Relaxed crystal structures

Zr3NbO8 (I-42m), relaxed in r2SCAN:
{"group": "I-42m", "cell": {"a": 5.085, "c": 10.422}, "sites": [["Zr", "2a", 0, 0, 0], ["Zr", "4d", 0, 0.5, 0.25], ["Nb", "2b", 0, 0, 0.5], ["O", "8i", 0.2288, 0.2288, 0.1524], ["O", "8i", 0.2384, 0.2384, 0.4039]]}

Zr3MoO8 (I-42m), relaxed in r2SCAN:
{"group": "I-42m", "cell": {"a": 5.062, "c": 10.348}, "sites": [["Zr", "2a", 0, 0, 0], ["Zr", "4d", 0, 0.5, 0.25], ["Mo", "2b", 0, 0, 0.5], ["O", "8i", 0.2291, 0.2291, 0.1483], ["O", "8i", 0.2346, 0.2346, 0.3992]]}

Zr3MoO8 (I-42m), no spin, relaxed in r2SCAN:
{"group": "I-42m", "cell": {"a": 5.071, "c": 10.398}, "sites": [["Zr", "2a", 0, 0, 0], ["Zr", "4d", 0, 0.5, 0.25], ["Mo", "2b", 0, 0, 0.5], ["O", "8i", 0.2225, 0.2225, 0.1525], ["O", "8i", 0.2325, 0.2325, 0.4044]]}

ScZr2TaO8 (I-42m), relaxed in r2SCAN:
{"group": "I-42m", "cell": {"a": 5.051, "c": 10.467}, "sites": [["Sc", "2a", 0, 0, 0], ["Zr", "4d", 0, 0.5, 0.25], ["Ta", "2b", 0, 0, 0.5], ["O", "8i", 0.2222, 0.2222, 0.154], ["O", "8i", 0.2261, 0.2261, 0.4054]]}

Zr2TiVO8 (I-42m), relaxed in r2SCAN:
{"group": "I-42m", "cell": {"a": 4.969, "c": 10.168}, "sites": [["Ti", "2a", 0, 0, 0], ["Zr", "4d", 0, 0.5, 0.25], ["V", "2b", 0, 0, 0.5], ["O", "8i", 0.1958, 0.1958, 0.1525], ["O", "8i", 0.2224, 0.2224, 0.4098]]}

ZrTiO4 (I-42m), no spin, relaxed in r2SCAN:
{"group": "I-42m", "cell": {"a": 4.989, "c": 10.116}, "sites": [["Ti", "2a", 0, 0, 0], ["Zr", "4d", 0, 0.5, 0.25], ["Ti", "2b", 0, 0, 0.5], ["O", "8i", 0.1994, 0.1994, 0.1496], ["O", "8i", 0.2245, 0.2245, 0.4056]]}
